Relaxed surfaces of Sr2CO4 (Pnma)

Miller indices refer to the conventional cell with roughly a = 6.8 Å, b = 5.1 Å, c = 9.1 Å. A slab's termination, or an adsorbate's site, needn't be the most stable one. Unless it was free, the lattice is the bulk crystal's, which may come from another functional.

A (111) slab (12 C, 48 O and 24 Sr atoms), relaxed in r2SCAN+rVV10:
84
Lattice="8.6657 0 0 3.2005 10.0741 0 0 0 27.7276" pbc="T T F"
O 2.45 5.967 7.921
Sr 4.724 4.834 8.118
O 5.122 2.419 8.17
O 4.309 0.363 8.326
C 5.321 1.134 8.331
O 6.499 0.703 8.64
C 2.71 6.887 8.777
O 6.831 5.234 8.891
O 3.917 7.088 9.183
O 10.409 7.576 9.31
Sr 9.184 5.05 9.353
O 9.362 2.458 9.76
Sr 6.877 2.907 9.921
Sr 0.085 0.037 10.055
Sr 3.119 1.912 10.084
Sr 8.278 8.944 10.159
O 5.785 9.319 10.348
O 4.728 4.092 10.684
O 2.542 4.709 10.835
Sr 5.908 6.496 10.79
O 5.323 1.099 11.409
O 8.472 6.724 11.409
C 3.676 4.4 11.556
O 7.789 4.556 11.618
C 5.47 9.356 11.696
Sr 2.32 7.056 11.772
O 9.994 9.412 11.848
O 7.517 1.491 11.922
O 1.863 0.623 12.007
O 4.351 8.536 11.973
C 6.412 0.671 12.163
Sr 9.52 3.005 12.243
C 8.183 5.694 12.339
O 3.411 3.303 12.412
O 4.102 5.472 12.4
O 6.555 8.938 12.463
O 9.303 5.468 13.14
O 7.098 6.064 13.147
Sr 5.962 3.557 13.156
O 6.092 0.71 13.536
Sr 3.577 1.091 13.663
Sr 0.069 0.078 13.862
Sr 8.597 8.26 13.866
Sr 5.088 7.247 14.065
O 2.573 7.628 14.192
O 1.568 2.274 14.581
O 8.028 2.869 14.587
Sr 2.704 4.78 14.571
O 4.563 2.866 15.327
O 5.254 5.035 15.316
O 5.311 9.474 15.265
C 9.149 2.644 15.388
Sr 7.812 5.333 15.485
C 10.919 7.666 15.565
O 6.803 7.715 15.72
O 9.815 6.847 15.806
O 7.515 9.876 15.755
O 10.537 9 15.88
Sr 6.345 1.282 15.955
C 6.396 9.056 16.031
O 9.542 3.782 16.109
C 4.989 3.938 16.171
O 8.859 1.613 16.319
O 3.343 7.239 16.319
Sr 2.757 1.842 16.938
O 6.124 3.629 16.893
O 3.938 4.246 17.043
O 6.082 9.093 17.38
Sr 5.547 6.426 17.644
Sr 3.588 9.468 17.569
Sr 8.581 8.301 17.672
Sr 1.789 5.431 17.806
O 7.969 5.88 17.968
O 6.922 0.762 18.418
Sr 8.147 3.288 18.375
O 4.749 1.25 18.545
O 1.835 3.104 18.837
C 5.956 1.45 18.95
O 10.833 7.635 19.087
C 3.345 7.204 19.396
O 4.357 7.975 19.402
Sr 3.942 3.504 19.61
O 3.543 5.919 19.557
O 6.216 2.371 19.806

A (110) slab (12 C, 48 O and 24 Sr atoms), relaxed in r2SCAN+rVV10:
84
Lattice="8.6657 0 0 0 9.165 0 0 0 30.4996" pbc="T T F"
O 8.188 3.416 8.108
Sr 1.834 2.629 8.334
C 8.459 4.631 8.489
O 1.03 4.966 8.689
O 7.501 5.441 8.718
O 3.772 3.349 9.224
Sr 6.114 3.478 9.702
O 1.787 0.654 9.784
Sr 2.909 5.32 10.4
C 2.044 8.683 10.358
O 1.066 7.898 10.639
O 3.233 8.395 10.739
O 5.361 6.004 11.001
Sr 7.793 6.306 11
O 6.157 1.362 11.18
Sr 3.663 1.84 11.157
O 8.051 3.827 11.285
O 1.598 3.265 11.442
Sr 8.577 1.156 11.69
O 4.603 4.082 11.982
C 0.53 3.913 12.057
C 5.028 5.423 12.219
O 0.914 5.259 12.317
Sr 5.408 8.462 12.453
O 3.919 6.094 12.782
O 7.958 7.952 12.914
O 6.109 5.468 13.1
Sr 1.836 7.485 13.142
O 2.145 0.846 13.215
Sr 6.314 2.931 13.237
O 0.252 3.31 13.316
O 4.315 1.46 13.571
Sr 2.788 3.795 13.839
O 7.333 0.695 13.984
C 3.206 0.801 14.116
C 7.701 8.512 14.193
O 3.603 8.637 14.405
Sr 8.151 5.495 14.611
O 6.616 7.875 14.802
O 0.167 8.371 14.996
O 2.141 5.998 15.167
Sr 4.636 6.379 15.175
O 2.856 1.416 15.332
Sr 0.361 1.797 15.324
O 4.83 3.788 15.504
O 7.047 3.292 15.697
Sr 5.512 0.913 15.889
O 1.394 4.055 16.094
C 5.962 3.93 16.307
C 1.792 5.384 16.384
O 6.33 5.277 16.515
Sr 2.209 8.378 16.66
O 0.683 6.043 16.929
O 4.745 7.892 17.183
O 2.852 5.428 17.284
Sr 7.349 7.514 17.262
O 7.554 0.886 17.399
Sr 3.161 2.902 17.358
O 5.705 3.37 17.585
O 1.079 1.512 17.717
Sr 8.255 3.88 18.047
O 4.083 0.677 18.183
C 8.635 0.84 18.281
C 4.468 8.496 18.442
O 0.394 8.665 18.518
Sr 5.086 5.739 18.81
O 3.4 7.848 19.058
O 5.612 8.409 19.215
O 7.506 5.945 19.319
Sr 1.334 6.422 19.343
O 8.302 1.421 19.498
Sr 5.87 1.723 19.5
O 1.765 3.813 19.76
O 3.931 3.315 19.861
Sr 2.089 0.738 20.099
C 2.953 4.101 20.141
O 3.21 5.237 20.715
Sr 7.549 8.06 20.797
O 1.225 7.932 21.275
O 3.967 0.384 21.811
O 6.162 0.858 21.782
C 5.204 0.048 22.011
Sr 3.163 7.212 22.165
O 5.474 7.999 22.391

A (001) slab (8 C, 32 O and 16 Sr atoms), relaxed in r2SCAN+rVV10:
56
Lattice="5.2663 0 0 0 6.8818 0 0 0 32.5422" pbc="T T F"
O 3.95 1.254 7.79
O 1.317 3.578 7.78
Sr 1.317 1.039 7.929
C 1.317 4.807 8.15
O 0.211 5.424 8.387
O 2.422 5.424 8.387
Sr 3.95 3.365 8.623
Sr 3.95 0.072 9.864
O 0.174 2.171 10.303
O 2.459 2.171 10.303
O 1.317 0.248 10.794
C 1.317 1.644 10.904
Sr 1.317 4.476 10.981
O 3.95 4.78 11.095
O 1.317 2.094 12.267
C 3.95 5.274 12.418
Sr 3.95 2.357 12.507
O 3.95 6.659 12.495
O 2.799 4.768 13.065
O 5.101 4.768 13.065
Sr 1.317 6.832 13.398
Sr 1.317 3.372 14.57
O 2.8 1.32 14.893
O 5.1 1.32 14.893
Sr 3.95 5.816 15.401
C 3.95 1.822 15.52
O 3.95 3.213 15.454
O 1.317 5.549 15.686
O 3.95 1.333 16.856
C 1.317 5.06 17.023
Sr 1.317 1.066 17.141
O 1.317 3.669 17.088
O 0.167 5.562 17.649
O 2.467 5.562 17.649
Sr 3.95 3.51 17.972
Sr 3.95 0.05 19.144
O 0.166 2.114 19.477
O 2.468 2.114 19.477
O 1.317 0.222 20.047
Sr 1.317 4.525 20.035
C 1.317 1.607 20.124
O 3.95 4.788 20.275
O 1.317 2.102 21.447
Sr 3.95 2.405 21.561
C 3.95 5.238 21.638
O 3.95 6.634 21.748
O 2.807 4.711 22.239
O 5.092 4.711 22.239
Sr 1.317 6.81 22.678
Sr 1.317 3.517 23.92
O 2.844 1.458 24.155
O 5.055 1.458 24.155
C 3.95 2.075 24.392
Sr 3.95 5.843 24.613
O 3.95 3.304 24.763
O 1.317 5.628 24.752

A (011) slab (12 C, 48 O and 24 Sr atoms), relaxed in r2SCAN+rVV10:
84
Lattice="6.8818 0 0 0 10.5703 0 0 0 28.0215" pbc="T T F"
O 5.314 2.46 7.741
O 5.009 7.745 7.741
Sr 5.7 0.103 7.796
Sr 4.623 5.388 7.796
O 0.29 5.271 7.916
O 3.151 10.556 7.916
C 1.529 5.237 8.209
C 1.912 10.522 8.209
O 2.174 4.127 8.268
O 1.267 9.412 8.268
O 1.275 1.031 8.555
O 2.166 6.316 8.555
Sr 3.502 2.226 9.144
Sr 6.82 7.512 9.144
Sr 6.845 3.078 9.427
Sr 3.477 8.363 9.427
O 5.526 1.131 10.317
O 4.738 4.155 10.255
O 4.797 6.417 10.317
O 5.585 9.44 10.255
C 5.288 5.266 10.935
O 6.681 5.269 10.914
O 3.642 10.554 10.914
C 5.034 10.551 10.935
Sr 1.051 0.128 11.121
O 2.054 2.707 11.143
Sr 2.39 5.413 11.121
O 1.387 7.992 11.143
O 4.819 5.218 12.272
O 5.504 10.503 12.272
Sr 4.53 2.57 12.418
Sr 5.792 7.856 12.418
O 0.22 2.576 12.503
C 1.602 2.662 12.47
C 1.839 7.948 12.47
O 3.22 7.861 12.503
O 2.141 1.535 13.13
O 2.115 3.815 13.138
O 1.3 6.82 13.13
O 1.326 9.1 13.138
Sr 6.829 4.787 13.708
Sr 3.494 10.072 13.708
Sr 0.053 0.536 14.314
Sr 3.388 5.821 14.314
O 4.767 1.508 14.883
O 4.741 3.787 14.892
O 5.556 6.793 14.883
O 5.582 9.073 14.892
O 6.661 2.747 15.518
O 3.661 8.032 15.518
C 5.28 2.66 15.552
Sr 2.351 2.752 15.603
C 5.042 7.945 15.552
Sr 1.09 8.037 15.603
O 2.063 0.104 15.749
O 1.378 5.39 15.749
O 4.828 2.616 16.879
Sr 5.83 5.195 16.9
O 5.495 7.901 16.879
Sr 4.492 10.48 16.9
O 0.201 0.053 17.108
C 1.593 0.057 17.086
C 1.848 5.342 17.086
O 3.24 5.339 17.108
O 1.356 4.191 17.704
O 2.085 9.476 17.704
O 2.144 1.167 17.766
O 1.297 6.453 17.766
Sr 0.037 2.245 18.595
Sr 3.404 7.53 18.595
Sr 3.379 3.096 18.877
Sr 0.062 8.381 18.877
O 5.606 4.292 19.467
O 4.716 9.577 19.467
C 5.353 0.085 19.812
O 4.708 1.196 19.754
C 4.97 5.371 19.812
O 5.615 6.481 19.754
O 6.591 0.051 20.105
O 3.731 5.337 20.105
Sr 1.182 5.22 20.225
Sr 2.259 10.505 20.225
O 1.568 2.863 20.28
O 1.873 8.148 20.28

A (111) slab (20 C, 80 O and 40 Sr atoms), relaxed in r2SCAN+rVV10 with the first 54 atoms held:
140
Lattice="8.6657 0 0 3.2005 10.0741 0 0 0 35.3372" pbc="T T F"
Sr 5.075 7.231 14.063
O 2.542 7.575 14.141
O 1.59 2.332 14.592
O 8.048 2.927 14.6
Sr 2.684 4.791 14.583
O 4.597 2.856 15.31
O 5.274 5.029 15.277
O 5.316 9.464 15.284
C 9.154 2.648 15.403
Sr 7.807 5.312 15.486
C 10.91 7.636 15.511
O 6.801 7.702 15.73
O 7.523 9.86 15.729
O 9.808 6.816 15.804
O 10.53 8.974 15.803
Sr 6.324 1.289 16.047
C 6.421 9.04 16.021
C 4.977 3.953 16.13
O 9.533 3.745 16.223
O 3.35 7.212 16.248
O 8.857 1.573 16.255
Sr 2.782 1.81 16.95
O 6.082 3.675 16.932
O 3.875 4.27 16.94
O 6.124 9.101 17.392
Sr 3.591 9.444 17.469
Sr 5.416 6.519 17.67
Sr 8.715 8.421 17.668
Sr 1.874 5.495 17.868
O 8.007 5.839 17.945
O 7.055 0.595 18.397
O 4.848 1.191 18.405
Sr 8.149 3.055 18.388
O 1.397 1.12 19.114
O 2.074 3.293 19.082
O 10.781 7.727 19.089
C 5.953 0.912 19.208
Sr 4.607 3.576 19.291
C 7.71 5.899 19.316
O 3.6 5.966 19.534
O 4.322 8.124 19.534
O 6.608 5.08 19.608
O 7.33 7.238 19.608
C 3.221 7.304 19.826
C 1.776 2.217 19.934
Sr 6.324 9.627 19.851
O 6.333 2.009 20.028
O 8.815 5.476 20.053
O 8.857 9.911 20.06
O 2.882 1.938 20.737
O 9.341 2.534 20.745
Sr 8.247 0.074 20.754
O 2.924 7.365 21.197
Sr 9.056 7.708 21.274
O 2.448 5.963 7.912
Sr 4.717 4.831 8.118
O 5.119 2.415 8.168
O 4.305 0.36 8.329
C 5.317 1.131 8.333
O 6.495 0.7 8.645
C 2.698 6.884 8.77
O 6.825 5.232 8.887
O 3.902 7.088 9.186
Sr 9.178 5.047 9.346
O 10.391 7.567 9.296
O 9.357 2.455 9.757
Sr 6.873 2.905 9.921
Sr 0.082 0.04 10.059
Sr 3.114 1.912 10.082
Sr 8.275 8.946 10.165
O 5.78 9.322 10.354
O 4.727 4.089 10.677
O 2.539 4.699 10.825
Sr 5.905 6.492 10.79
O 5.32 1.102 11.419
O 8.464 6.726 11.414
C 3.675 4.395 11.55
O 7.785 4.556 11.612
C 5.465 9.357 11.703
Sr 2.317 7.048 11.751
O 7.515 1.496 11.929
O 9.993 9.416 11.853
O 1.857 0.625 12.014
O 4.346 8.537 11.977
C 6.409 0.676 12.174
Sr 9.522 3.011 12.242
C 8.178 5.689 12.341
O 3.412 3.299 12.405
O 4.097 5.469 12.39
O 6.549 8.94 12.47
O 9.299 5.46 13.137
Sr 5.963 3.544 13.15
O 7.096 6.053 13.155
O 6.096 0.716 13.546
Sr 3.585 1.099 13.655
Sr 0.047 0.081 13.855
Sr 8.594 8.257 13.856
Sr 2.217 4.784 21.483
Sr 5.537 6.683 21.481
Sr 7.346 3.766 21.683
O 4.835 4.15 21.791
Sr 4.967 1.322 22.187
O 7.035 8.887 22.182
O 4.832 9.479 22.2
O 7.518 1.566 22.932
O 7.582 5.999 22.867
O 10.033 9.47 22.947
C 5.953 9.25 22.996
Sr 1.409 1.855 23.095
C 4.521 4.19 23.164
O 9.073 4.24 23.323
O 3.415 3.37 23.408
O 9.785 6.402 23.36
O 4.137 5.524 23.484
C 8.666 5.582 23.635
Sr 3.148 7.891 23.586
O 3.145 0.31 23.725
C 7.255 0.47 23.787
O 5.61 3.764 23.918
O 5.667 8.214 23.923
O 8.392 0.166 24.512
Sr 8.226 8.448 24.547
O 6.204 0.776 24.66
O 8.351 5.618 24.983
Sr 5.856 5.993 25.172
Sr 7.817 2.954 25.255
Sr 2.183 4.826 25.278
Sr 4.057 1.96 25.416
O 1.573 2.411 25.58
O 3.74 7.372 26.041
Sr 4.953 9.892 25.991
O 10.229 7.851 26.151
O 7.306 9.707 26.45
C 2.767 8.056 26.567
O 4.436 4.165 26.693
C 5.613 3.734 27.004
O 6.625 4.505 27.009
Sr 6.213 0.035 27.219
O 5.811 2.45 27.169
O 3.018 8.977 27.425
